Relaxed structures from a DFT study of these cases:
- an O vacancy with added F near the interface of La-doped HfO2/SiO2 on Si(001)
- an O vacancy near the interface of La-doped HfO2/SiO2 on Si(001)

They can include metastable forms and reference structures, such as a clean host or a free molecule. Learned potentials proposed many of the starting structures, and made any amorphous part.

A periodic cell (H4Hf29La4O127Si122, charge +1, net moment 1 μB), relaxed in r2SCAN:
286
Lattice="10.8885 0 0 0 10.8885 0 -0.2157 0.2866 38.3443" pbc="T T T"
Si 7.33 1.502 0.161
Si 6.434 6.586 0.321
Si 3.55 9.471 0.281
Si 9.242 3.961 0.471
Si 4.294 4.343 0.494
Si 1.644 7.006 0.453
Si 9.942 10.032 0.48
Si 0.694 0.946 0.611
Si 5.516 2.616 1.491
Si 5.324 8.313 1.505
Si 10.87 8.196 1.637
Si 8.008 5.492 1.712
Si 2.502 0.017 1.779
Si 8.248 0.077 1.787
Si 10.76 2.769 1.811
Si 2.777 5.511 1.843
Si 4.044 1.39 2.937
Si 6.74 9.571 2.95
Si 6.726 4.031 3.037
Si 9.453 6.854 2.985
Si 1.328 4.121 3.072
Si 4.095 6.96 3.093
Si 9.453 1.46 3.238
Si 1.259 9.503 3.161
Si 5.378 10.917 4.343
Si 2.708 2.74 4.379
Si 5.406 5.476 4.384
Si 10.818 5.494 4.381
Si 8.094 8.206 4.354
Si 8.058 2.786 4.517
Si 2.675 8.2 4.485
Si 10.825 10.915 4.491
Si 4.029 4.126 5.75
Si 1.352 1.384 5.788
Si 6.702 1.369 5.79
Si 9.482 4.145 5.792
Si 1.295 6.816 5.787
Si 6.784 6.818 5.753
Si 9.439 9.542 5.776
Si 4.053 9.578 5.779
Si -0.041 2.755 7.122
Si 5.365 2.759 7.134
Si 2.662 5.45 7.13
Si 5.407 8.181 7.112
Si 10.826 8.196 7.13
Si 8.094 10.899 7.13
Si 8.134 5.488 7.157
Si 2.701 10.914 7.158
Si 4.032 1.399 8.518
Si 9.473 1.375 8.474
Si 1.316 4.096 8.5
Si 6.759 4.1 8.492
Si 4.041 6.813 8.478
Si 9.493 6.843 8.51
Si 1.323 9.538 8.498
Si 6.759 9.536 8.495
Si -0.03 5.472 9.846
Si -0.024 10.932 9.84
Si 5.423 10.925 9.843
Si 2.656 2.733 9.871
Si 8.094 2.707 9.853
Si 5.401 5.459 9.857
Si 2.68 8.151 9.858
Si 8.12 8.185 9.857
Si 9.491 4.078 11.146
Si 4.041 4.072 11.207
Si 6.776 6.811 11.223
Si 4.071 9.546 11.16
Si 9.492 9.571 11.168
Si 1.315 1.386 11.262
Si 6.735 1.372 11.284
Si 1.338 6.778 11.255
Si 8.133 5.373 12.523
Si -0.049 8.211 12.514
Si 5.423 8.22 12.545
Si 2.748 10.887 12.544
Si 10.809 2.785 12.586
Si 2.7 5.36 12.618
Si 8.17 10.901 12.583
Si 5.313 2.721 12.656
Si 9.514 6.764 13.806
Si 6.748 4.078 13.949
Si 4.08 6.811 13.857
Si 6.818 9.544 13.944
Si 1.346 9.563 13.853
Si 9.475 1.421 13.965
Si 3.963 1.33 14.096
Si 1.337 3.99 14.063
Si 0.356 0.391 15.079
Si 7.937 7.842 15.134
Si 2.524 7.986 15.127
Si 5.636 5.712 15.213
Si 0.281 5.774 15.151
Si 5.686 0.218 15.294
Si 7.858 2.514 15.32
Si 2.044 2.083 15.389
O 1.393 6.896 15.592
O 6.764 6.833 15.678
O 6.761 1.369 15.783
H 5.005 5.159 16.441
H -0.051 10.783 16.412
O 8.797 8.28 16.461
O 3.211 8.52 16.517
O 10.559 5.344 16.607
O 8.439 3.228 16.685
O 5.155 10.356 16.655
O 2.136 2.229 17.066
Si 3.926 9.644 17.41
O 2.845 10.736 17.858
Si 8.958 8.228 18.042
Si 8.274 3.884 18.146
O 7.347 5.223 18.113
Si 10.627 5.583 18.178
Si 2.019 1.162 18.3
O 9.435 9.694 18.486
O 0.474 0.705 18.577
O 10.034 7.075 18.581
O 9.707 4.382 18.779
O 1.228 5.565 18.82
O 7.593 7.809 18.808
O 4.527 8.937 18.754
O 7.574 2.798 19.101
Si 7.056 6.326 19.272
O 5.434 6.488 19.389
Si 10.386 10.616 19.414
O 2.591 1.711 19.714
Si 4.492 7.724 19.837
O 5.798 1.004 19.92
O 2.987 7.141 20.105
Si 2.111 5.77 20.151
O 0.378 9.466 20.209
Si 6.641 2.315 20.308
O 3.194 4.588 20.314
O 9.512 0.581 20.444
O 5.638 3.549 20.739
O 7.795 5.948 20.657
O 2.982 9.831 20.788
O 5.27 8.458 21.105
Hf 4.823 10.607 21.055
Si 4.336 4.251 21.415
O 0.981 5.724 21.395
Si 1.51 9.718 21.394
La 9.901 7.452 21.498
Hf 2.159 1.888 21.641
O 7.574 2.162 21.644
O 0.645 3.151 21.563
O 8.51 9.237 21.689
O 1.147 0.246 22.099
Hf 8.503 0.363 22.114
O 4.996 5.522 22.167
O 3.944 0.89 22.343
O 1.185 8.492 22.358
O 6.4 10.563 22.371
O 3.533 3.344 22.489
Si 0.593 4.46 22.479
Hf 6.799 8.535 22.553
La 7.43 4.561 22.664
O 7.853 6.93 23.082
O 10.041 4.62 23.243
O 9.736 0.586 23.587
O 2.684 6.767 23.64
O 10.209 7.636 23.771
O 1.941 1.962 23.944
Hf 4.533 6.408 23.943
O 5.252 8.224 23.944
O 5.781 2.734 24.08
Hf 4.02 1.849 24.175
Hf 1.213 7.894 24.362
O 7.522 9.234 24.419
O 6.277 5.291 24.537
Hf 0.51 0.848 24.7
O 1.395 9.913 24.917
Hf 8.648 7.596 25.005
O 4.187 10.897 25.045
O 0.776 6.035 25.3
Hf 5.806 9.794 25.413
Hf 10.565 4.387 25.47
O 8.934 5.634 25.607
O 10.297 2.296 25.682
Hf 5.898 3.808 25.83
O 4.167 5.805 25.851
O 4.133 2.736 26.153
O 2.219 7.919 26.252
O 9.784 8.573 26.295
O 7.611 3.057 26.378
Hf 2.707 9.877 26.585
O 1.772 0.903 26.677
O 1.401 4.045 26.742
Hf 2.264 5.929 26.742
O 4.69 8.733 26.659
O 6.657 10.964 26.742
O 7.338 7.523 26.832
Hf 9.053 2.065 27.422
O 6.278 5.118 27.426
Hf 5.321 6.917 27.392
O 9.802 4.198 27.464
Hf 8.25 5.583 27.582
O 9.602 11.005 27.702
Hf 3.111 2.023 27.794
O 3.99 10.962 27.932
Hf 8.911 8.905 28.032
O 3.714 6.001 28.277
O 1.007 6.193 28.337
O 1.632 9.61 28.381
Hf 6.063 0.439 28.598
O 9.185 6.932 28.7
O 10.643 2.228 28.77
Hf 0.591 4.126 28.77
O 7.541 1.891 28.94
O 4.942 2.198 29.039
Hf 0.268 0.255 29.135
O 2.431 3.45 29.091
O 7.355 9.719 29.114
O 5.704 7.298 29.306
O 8.023 4.727 29.443
O 2.183 0.983 29.536
O 10.271 9.261 29.493
Hf 1.066 7.782 29.676
O 3.133 8.072 29.762
Hf 3.146 10.09 29.98
Hf 6.66 3.399 30.154
Hf 4.043 6.241 30.243
O 5.151 10.273 30.163
O 5.052 4.515 30.499
O -0.116 4.707 30.624
Hf 6.388 8.7 30.672
O 2.076 5.879 30.794
Hf 9.03 5.963 30.862
O 8.019 7.665 30.914
O 10.646 7.227 31.027
O -0.147 0.605 31.138
La 3.522 2.411 31.13
O 1.446 9.3 31.161
O 6.056 2.063 31.623
O 1.126 2.973 31.721
O 5.014 7.501 31.743
Si 1.275 4.751 31.772
O 7.79 4.328 31.851
O 3.249 10.975 31.851
La 9.692 9.05 31.993
Si 0 1.855 32.167
O 9.387 2.403 32.279
O 2.903 4.406 32.474
O 7.174 9.652 32.459
O 9.207 6.592 32.95
Si 8.425 3.437 33.065
O 0.602 5.287 33.128
Hf 2.221 9.75 33.065
Si 5.964 2.017 33.254
Si 4.549 7.492 33.319
O 3.014 7.973 33.346
O 4.748 3.092 33.557
O 0.482 1.382 33.662
Si 3.908 4.51 33.748
O 4.734 5.919 33.739
O 5.699 0.515 33.789
O 0.241 9.784 33.844
O 7.314 2.607 33.892
Si 10.101 5.651 33.888
Si 6.409 9.919 33.88
O 9.275 4.27 34.13
O 5.425 8.625 34.089
O 3.024 10.672 34.612
Si -0.003 11.143 34.761
O 3.161 4.474 35.143
O 9.373 0.582 35.229
O 7.353 9.931 35.202
O 10.486 6.208 35.341
Si 2.589 0.423 36.01
O 2.737 2.037 35.986
O 0.961 11.04 36.051
Si 8.215 10.848 36.233
Si 2.467 3.592 36.297
O 0.913 4.057 36.326
Si 0.074 5.414 36.672
O 7.218 0.99 37.025
O 3.434 10.646 37.229
O 9.046 9.984 37.329
H 6.87 7.386 37.432
O 9.669 4.998 37.521
O 0.97 6.47 37.475
H 0.87 1.79 37.653
O 3.168 3.953 37.681
O 8.027 3.105 38.201
O 5.106 5.737 38.185
O 2.416 8.464 38.216

A periodic cell (H4Hf29La4O127Si122, charge +2), relaxed in r2SCAN:
286
Lattice="10.8885 0 0 0 10.8885 0 -0.2157 0.2866 38.3443" pbc="T T T"
Si 7.348 1.509 0.156
Si 6.433 6.613 0.339
Si 3.566 9.481 0.304
Si 9.249 3.975 0.476
Si 4.308 4.359 0.515
Si 1.647 7.026 0.467
Si 9.952 10.044 0.51
Si 0.691 0.968 0.618
Si 5.532 2.639 1.51
Si 5.326 8.334 1.535
Si 8.017 5.518 1.716
Si -0.007 8.217 1.665
Si 2.51 0.05 1.781
Si 8.251 0.099 1.801
Si 10.761 2.792 1.826
Si 2.778 5.53 1.856
Si 4.04 1.43 2.951
Si 9.445 6.889 3.003
Si 6.732 9.611 2.972
Si 6.729 4.07 3.054
Si 1.318 4.158 3.089
Si 4.084 6.99 3.115
Si 1.262 9.546 3.178
Si 9.444 1.496 3.254
Si 5.37 0.075 4.363
Si 2.702 2.784 4.396
Si 5.404 5.517 4.404
Si 10.811 5.537 4.401
Si 8.089 8.249 4.372
Si 10.82 0.071 4.51
Si 8.056 2.831 4.54
Si 2.671 8.244 4.509
Si 1.34 1.438 5.809
Si 6.687 1.423 5.813
Si 4.016 4.177 5.77
Si 9.472 4.2 5.817
Si 1.279 6.869 5.81
Si 6.773 6.872 5.776
Si 4.043 9.632 5.805
Si 9.426 9.592 5.797
Si 10.838 2.817 7.147
Si 5.399 8.242 7.138
Si 2.688 0.086 7.184
Si 8.08 0.067 7.152
Si 5.349 2.816 7.159
Si 2.65 5.508 7.153
Si 8.122 5.549 7.184
Si 10.81 8.254 7.156
Si 9.453 1.444 8.492
Si 1.301 4.162 8.532
Si 6.736 4.169 8.514
Si 4.021 6.884 8.498
Si 9.473 6.913 8.546
Si 1.3 9.608 8.523
Si 6.74 9.606 8.529
Si 4.011 1.466 8.552
Si -0.046 0.123 9.862
Si 5.401 0.11 9.882
Si 2.634 2.803 9.914
Si 8.071 2.777 9.869
Si -0.043 5.547 9.879
Si 5.376 5.534 9.878
Si 2.664 8.231 9.88
Si 8.101 8.263 9.9
Si 9.465 4.148 11.162
Si 4.016 4.161 11.242
Si 4.033 9.632 11.2
Si 9.47 9.672 11.204
Si 1.28 1.46 11.305
Si 6.711 1.46 11.316
Si 1.325 6.869 11.282
Si 6.737 6.891 11.252
Si 8.104 5.447 12.527
Si -0.051 8.322 12.534
Si 8.145 0.118 12.628
Si 10.766 2.865 12.623
Si 5.38 8.302 12.581
Si 2.71 10.97 12.603
Si 5.29 2.818 12.691
Si 2.68 5.457 12.658
Si 9.482 6.868 13.763
Si 4.047 6.905 13.926
Si 1.317 9.652 13.941
Si 9.434 1.528 14.042
Si 6.727 4.178 13.986
Si 6.77 9.647 13.963
Si 3.914 1.453 14.134
Si 1.289 4.098 14.081
Si 0.326 0.505 15.145
Si 0.203 5.879 15.142
Si 7.933 7.952 15.105
Si 2.474 8.047 15.219
Si 5.633 0.329 15.304
Si 5.645 5.825 15.252
Si 1.981 2.224 15.431
Si 7.797 2.624 15.399
O 6.8 6.929 15.723
O 1.322 6.966 15.681
O 6.707 1.463 15.834
O 8.883 8.426 16.373
H 5.042 5.264 16.491
H -0.052 10.964 16.514
O 10.351 5.444 16.555
O 3.182 8.559 16.634
O 5.073 10.475 16.669
O 8.267 3.326 16.832
O 1.986 2.424 17.124
Si 3.802 9.832 17.391
O 2.644 10.891 17.67
Si 8.944 8.39 17.957
Si 10.501 5.703 18.11
Si 1.976 1.32 18.323
Si 8.153 4.027 18.264
O 7.249 5.378 18.273
O 9.487 9.818 18.444
O 1.147 5.668 18.634
O 9.925 7.185 18.581
O 7.487 8.061 18.578
O 9.608 4.551 18.847
O 0.491 0.836 18.859
O 4.308 9.344 18.895
O 5.22 6.814 18.994
Si 6.837 6.677 19.137
O 7.5 3.005 19.333
Si 10.338 10.674 19.506
O 2.753 1.783 19.671
Si 4.304 7.922 19.694
O 5.86 0.903 19.89
O 3.38 4.823 19.91
Si 2.137 5.856 19.87
O 2.798 7.341 19.914
O 0.278 9.472 20.325
Si 6.557 2.254 20.385
O 9.384 0.539 20.541
O 7.261 6.594 20.705
O 5.4 3.366 20.848
O 2.752 10.239 20.986
O 5.041 8.458 21.057
Hf 4.814 10.601 21.054
Si 4.144 4.309 21.231
O 1.198 5.561 21.215
O 0.688 2.888 21.369
La 9.966 7.337 21.482
Hf 2.158 1.536 21.579
Si 1.348 9.681 21.557
O 8.507 9.072 21.668
O 7.422 2.045 21.757
Si 1.215 4.177 22.145
Hf 8.368 0.188 22.187
O 2.899 3.713 22.172
O 4.866 5.43 22.156
O 4.076 1.138 22.293
Hf 6.797 8.17 22.306
O 6.335 10.317 22.341
O 1.244 8.348 22.389
O 0.888 11.02 22.38
La 7.116 4.415 22.661
O 7.956 6.641 23.025
O 0.383 4.363 23.488
O 9.547 0.432 23.692
O 2.575 6.528 23.748
O 10.241 7.402 23.712
O 2.013 1.857 23.841
O 5.267 8.016 23.786
O 5.527 2.839 23.982
Hf 4.456 6.272 23.993
Hf 3.959 1.648 24.34
O 7.546 8.935 24.263
Hf 0.483 0.691 24.549
O 6.282 5.243 24.541
Hf 1.167 7.75 24.473
Hf 8.655 7.351 24.945
O 1.347 9.79 24.942
O 4.25 10.67 24.942
Hf 5.906 9.568 25.288
Hf -0.135 4.252 25.475
O 8.985 5.363 25.512
O 10.399 2.146 25.643
O 0.691 6.065 25.594
Hf 5.931 3.703 25.847
O 4.211 5.625 25.898
O 4.27 2.546 26.223
O 2.34 7.826 26.249
O 9.819 8.398 26.19
O 7.614 2.824 26.266
O 2 0.842 26.517
O 4.811 8.541 26.571
Hf 2.78 9.783 26.576
O 6.694 10.766 26.635
O 1.523 3.935 26.737
Hf 2.324 5.849 26.822
O 7.427 7.335 26.782
Hf 9.129 1.917 27.357
O 6.374 4.968 27.418
Hf 5.413 6.777 27.411
O 9.867 4.023 27.468
Hf 8.363 5.436 27.557
O 9.684 10.861 27.673
Hf 3.18 1.896 27.844
O 4.069 10.803 27.914
Hf 9.003 8.771 27.966
O 3.799 5.894 28.313
O 1.087 6.051 28.415
O 1.691 9.523 28.351
Hf 6.144 0.291 28.518
O 10.717 2.07 28.743
O 9.279 6.803 28.652
Hf 0.637 3.982 28.799
O 7.599 1.767 28.865
O 5.003 2.051 29.038
O 7.42 9.572 29.028
O 2.486 3.34 29.115
Hf 0.312 11.002 29.186
O 5.786 7.186 29.309
O 8.089 4.617 29.426
O 2.24 0.858 29.515
O 10.324 9.121 29.475
Hf 1.128 7.676 29.712
O 3.202 7.97 29.753
Hf 3.231 9.978 29.967
Hf 6.721 3.275 30.129
O 5.246 10.174 30.128
Hf 4.117 6.144 30.278
O 5.124 4.405 30.477
O -0.045 4.6 30.623
Hf 6.473 8.607 30.658
O 2.153 5.804 30.841
Hf 9.087 5.851 30.861
O 8.101 7.564 30.879
O 10.71 7.112 31.046
O 1.504 9.228 31.142
O -0.102 0.504 31.163
La 3.591 2.304 31.156
O 6.124 1.978 31.619
O 1.189 2.869 31.715
O 5.089 7.434 31.737
O 7.851 4.235 31.837
Si 1.346 4.653 31.791
O 3.332 10.875 31.83
La 9.747 8.917 32.044
Si 0.056 1.765 32.183
O 9.449 2.328 32.276
O 2.959 4.293 32.486
O 7.247 9.546 32.459
O 9.253 6.495 32.94
Si 8.482 3.354 33.066
O 0.647 5.183 33.134
Hf 2.286 9.693 33.078
Si 6.028 1.931 33.252
Si 4.615 7.421 33.317
O 3.084 7.918 33.338
O 4.812 3.007 33.555
O 0.542 1.303 33.672
O 4.787 5.839 33.705
O 5.752 0.424 33.758
Si 3.969 4.424 33.759
O 7.376 2.516 33.89
Si 10.149 5.566 33.896
O 0.302 9.711 33.853
Si 6.476 9.837 33.882
O 9.318 4.19 34.138
O 5.496 8.541 34.092
O 3.056 10.648 34.611
Si 0.044 11.069 34.777
O 9.418 0.52 35.222
O 3.228 4.417 35.151
O 7.4 9.887 35.212
O 10.523 6.169 35.328
Si 2.625 0.393 36.024
O 2.746 2.009 36
O 1.003 10.978 36.068
Si 8.25 10.824 36.246
Si 2.503 3.569 36.319
O 0.96 4.065 36.335
Si 0.106 5.412 36.687
O 7.258 0.989 37.014
O 3.483 10.629 37.233
H 6.857 7.422 37.447
O 9.069 9.974 37.355
O 9.694 4.993 37.522
O 0.975 6.496 37.479
H 0.832 1.798 37.641
O 3.204 3.94 37.697
O 8.034 3.121 38.197
O 5.104 5.765 38.2
O 2.418 8.485 38.233

A periodic cell (H4Hf29La4O127Si122, charge +2), relaxed in r2SCAN:
286
Lattice="10.8885 0 0 0 10.8885 0 -0.2157 0.2866 38.3443" pbc="T T T"
Si 7.349 1.449 0.178
Si 6.429 6.52 0.33
Si 3.559 9.424 0.335
Si 9.256 3.902 0.507
Si 4.307 4.274 0.541
Si 1.676 6.956 0.506
Si 9.976 9.989 0.494
Si 0.724 0.897 0.639
Si 5.542 2.56 1.526
Si 5.34 8.256 1.525
Si 8.014 5.442 1.726
Si -0.004 8.146 1.657
Si 8.27 0.02 1.795
Si 10.78 2.716 1.836
Si 2.516 10.858 1.828
Si 2.802 5.459 1.887
Si 4.061 1.346 2.967
Si 9.459 6.808 2.998
Si 6.756 9.522 2.962
Si 6.743 3.985 3.062
Si 1.34 4.074 3.098
Si 4.117 6.915 3.125
Si 1.264 9.452 3.192
Si 9.466 1.406 3.253
Si 2.72 2.696 4.403
Si 5.424 5.43 4.409
Si 10.825 5.451 4.394
Si 8.106 8.162 4.37
Si 5.395 10.868 4.359
Si 8.076 2.738 4.533
Si 2.688 8.152 4.508
Si 10.832 10.868 4.516
Si 1.36 1.341 5.805
Si 6.713 1.326 5.802
Si 4.038 4.086 5.769
Si 9.493 4.103 5.803
Si 1.301 6.772 5.801
Si 6.798 6.777 5.772
Si 4.065 9.536 5.793
Si 9.443 9.498 5.795
Si -0.032 2.718 7.133
Si 5.375 2.717 7.144
Si 2.668 5.411 7.145
Si 5.416 8.142 7.125
Si 10.834 8.154 7.141
Si 8.099 10.859 7.145
Si 8.146 5.445 7.168
Si 2.712 10.873 7.169
Si 9.476 1.342 8.48
Si 4.039 1.362 8.526
Si 1.322 4.058 8.512
Si 6.764 4.063 8.497
Si 4.044 6.781 8.487
Si 9.501 6.802 8.519
Si 1.332 9.499 8.504
Si 6.76 9.502 8.507
Si -0.016 10.9 9.832
Si 2.662 2.696 9.877
Si 8.095 2.674 9.858
Si -0.02 5.439 9.857
Si 5.404 5.424 9.854
Si 2.686 8.12 9.87
Si 8.123 8.146 9.856
Si 5.421 10.89 9.856
Si 9.493 4.047 11.146
Si 9.501 9.537 11.148
Si 4.042 4.046 11.205
Si 6.77 6.781 11.218
Si 4.064 9.52 11.178
Si 1.318 1.348 11.26
Si 6.73 1.345 11.287
Si 1.347 6.746 11.266
Si 8.132 5.352 12.51
Si -0.042 8.193 12.506
Si 5.417 8.183 12.548
Si 10.815 2.749 12.573
Si 2.712 5.33 12.63
Si 2.735 10.86 12.567
Si 8.176 10.86 12.553
Si 5.303 2.702 12.657
Si 9.509 6.755 13.78
Si 9.479 1.371 13.927
Si 6.747 4.064 13.933
Si 4.083 6.784 13.884
Si 1.335 9.529 13.881
Si 6.824 9.516 13.918
Si 3.937 1.327 14.108
Si 1.333 3.956 14.055
Si 0.332 0.358 15.1
Si 0.264 5.745 15.105
Si 7.952 7.836 15.13
Si 5.687 0.207 15.23
Si 7.863 2.47 15.245
Si 5.664 5.698 15.225
Si 2.504 7.942 15.151
Si 1.991 2.06 15.421
O 1.373 6.847 15.625
O 6.763 1.344 15.743
O 6.795 6.82 15.705
H 5.039 5.141 16.454
O 10.46 5.28 16.519
O 8.829 8.306 16.455
H -0.077 10.806 16.46
O 8.482 3.166 16.602
O 3.181 8.5 16.555
O 5.16 10.328 16.588
O 1.972 2.205 17.118
Si 3.917 9.679 17.349
O 2.875 10.785 17.831
Si 9.005 8.139 18.021
Si 8.273 3.776 18.063
O 7.331 5.11 18.059
Si 10.597 5.463 18.086
Si 1.985 1.134 18.347
O 1.22 5.423 18.649
O 10.034 6.947 18.552
O 9.564 9.508 18.631
O 9.693 4.274 18.73
O 0.534 0.52 18.797
O 7.624 7.72 18.764
O 4.529 9.066 18.754
O 7.581 2.645 18.973
Si 7.027 6.247 19.166
O 5.411 6.497 19.215
Si 10.376 10.496 19.609
O 2.605 1.731 19.727
Si 4.455 7.712 19.66
O 5.591 1.054 19.793
O 2.93 7.186 19.776
Si 2.078 5.82 19.938
Si 6.549 2.286 20.14
O 3.163 4.652 20.199
O 9.379 0.526 20.455
O 5.692 3.673 20.457
O 7.712 5.868 20.59
O 0.202 9.419 20.686
O 2.741 9.901 20.844
Hf 4.645 10.558 20.857
O 5.055 8.399 21.021
Si 4.369 4.291 21.192
O 1.007 5.986 21.206
La 9.635 7.336 21.368
O 7.392 2.103 21.534
O 8.273 9.124 21.579
Hf 2.276 1.962 21.663
O 1.104 3.504 21.821
Si 1.432 9.798 21.751
Hf 8.266 0.268 22.045
O 4.99 5.575 21.971
O 6.211 10.484 22.133
O 1.056 0.431 22.301
O 3.904 0.772 22.346
O 3.844 3.233 22.282
La 7.177 4.471 22.531
Si 1.104 4.94 22.547
Hf 6.523 8.474 22.469
O 7.618 6.837 23.042
O 1.454 8.76 22.971
O 2.416 5.485 23.336
O 10.625 4.888 23.431
O 9.509 0.668 23.493
O 9.953 7.801 23.569
Hf 4.266 6.232 23.827
O 5.007 8.071 23.872
O 2.143 2.079 23.998
Hf 4.15 1.72 24.126
O 5.96 2.566 24.107
O 7.344 9.294 24.197
Hf 0.362 1.161 24.362
O 5.894 5.164 24.387
Hf 8.4 7.574 24.832
Hf 0.524 8.485 24.788
O 4.284 10.848 25.129
O 1.085 10.441 25.218
O 0.583 6.479 25.402
Hf 10.583 4.656 25.507
O 10.377 2.56 25.578
O 8.777 5.687 25.585
Hf 5.868 9.557 25.577
Hf 5.987 3.715 25.794
O 3.921 6.141 25.786
O 9.67 8.786 25.957
O 4.263 2.74 26.165
O 2.038 8.292 26.188
O 6.835 7.757 26.267
O 7.696 3.055 26.422
Hf 2.796 10.132 26.628
O 1.379 4.41 26.73
Hf 2.123 6.294 26.74
O 4.469 8.771 26.807
O 6.998 10.514 26.965
O 1.878 1.055 27.182
O 6.266 5.209 27.241
Hf 5.195 6.957 27.333
Hf 9.223 2.292 27.481
O 9.817 0.368 27.558
O 9.838 4.396 27.573
Hf 8.219 5.639 27.644
Hf 8.887 9.369 27.837
O 4.305 0.217 27.869
Hf 3.411 2.112 27.928
O 8.823 7.376 28.163
O 3.604 6.075 28.272
O 0.905 6.431 28.383
O 1.897 9.697 28.493
Hf 6.233 0.431 28.717
O -0.036 2.437 28.771
Hf 0.795 4.334 28.871
Hf 0.559 0.461 28.95
O 7.721 1.968 28.964
O 2.578 3.502 29.093
O 5.172 2.235 29.183
O 5.705 7.316 29.246
O 10.403 9.431 29.232
O 7.616 9.863 29.408
O 7.987 4.919 29.537
O 2.475 1.029 29.717
Hf 1.049 7.983 29.68
O 3.105 8.031 30.005
Hf 4.053 6.211 30.233
Hf 3.244 10.074 30.173
O 5.254 10.232 30.171
Hf 6.759 3.411 30.25
O 5.136 4.526 30.549
O -0.147 4.686 30.717
O 2.104 5.563 30.661
Hf 6.465 8.613 30.69
O 10.604 7.306 30.94
O 8.088 7.59 30.892
O -0.041 0.68 30.968
Hf 9.078 5.906 31.123
O 1.398 9.369 31.246
La 3.633 2.424 31.274
O 6.141 2.061 31.713
O 1.18 2.959 31.788
Si 1.322 4.682 31.841
O 5.103 7.411 31.758
La 9.704 9.27 31.78
O 7.895 4.227 31.948
O 3.352 10.867 32.013
Si 0.066 1.795 32.138
O 9.421 2.242 32.334
O 7.211 9.591 32.475
O 2.96 4.402 32.586
O 9.224 6.488 33.064
Si 8.534 3.317 33.154
O 0.687 5.354 33.151
Hf 2.222 9.651 33.168
Si 6.041 1.99 33.349
Si 4.606 7.436 33.332
O 3.055 7.874 33.309
O 0.556 1.233 33.599
O 4.82 3.068 33.636
O 5.76 0.477 33.828
O 4.815 5.887 33.814
O 0.185 9.686 33.832
Si 3.977 4.49 33.856
Si 6.453 9.868 33.906
O 7.391 2.564 34.003
Si 10.192 5.589 33.975
O 5.442 8.596 34.093
O 9.469 4.137 34.153
O 3.046 10.541 34.699
Si -0.009 11.058 34.746
O 9.379 0.556 35.201
O 7.39 9.87 35.224
O 3.251 4.438 35.256
O 10.54 6.155 35.416
O 2.747 1.975 35.961
O 0.951 10.982 36.037
Si 2.583 0.362 36.058
Si 8.246 10.812 36.243
O 0.952 3.996 36.341
Si 2.502 3.519 36.354
Si 0.125 5.344 36.742
O 7.24 0.945 37.03
O 9.103 9.963 37.324
O 3.418 10.624 37.294
H 6.857 7.314 37.434
O 1.033 6.388 37.534
O 9.706 4.931 37.562
H 0.921 1.724 37.677
O 3.167 3.824 37.764
O 8.045 3.054 38.215
O 5.098 5.669 38.196
O 2.429 8.42 38.248
